Relaxed structures: Ag5FBr4

In Ag5FBr4, every Br atom was replaced by Cl or I. Each began in the structure of Ag5FBr4, and the atoms and the lattice relaxed within its symmetry.

Ag5FCl4 (I4/mmm), held on the lattice of Ag5FBr4, relaxed in PBEsol (Quantum ESPRESSO):
{"group": "I4/mmm", "cell": {"a": 9.131, "c": 5.426}, "sites": [["Ag", "2a", 0, 0, 0], ["Ag", "8j", 0, 0.2773, 0.5], ["Cl", "8i", 0, 0.2933, 0], ["F", "2b", 0, 0, 0.5]]}
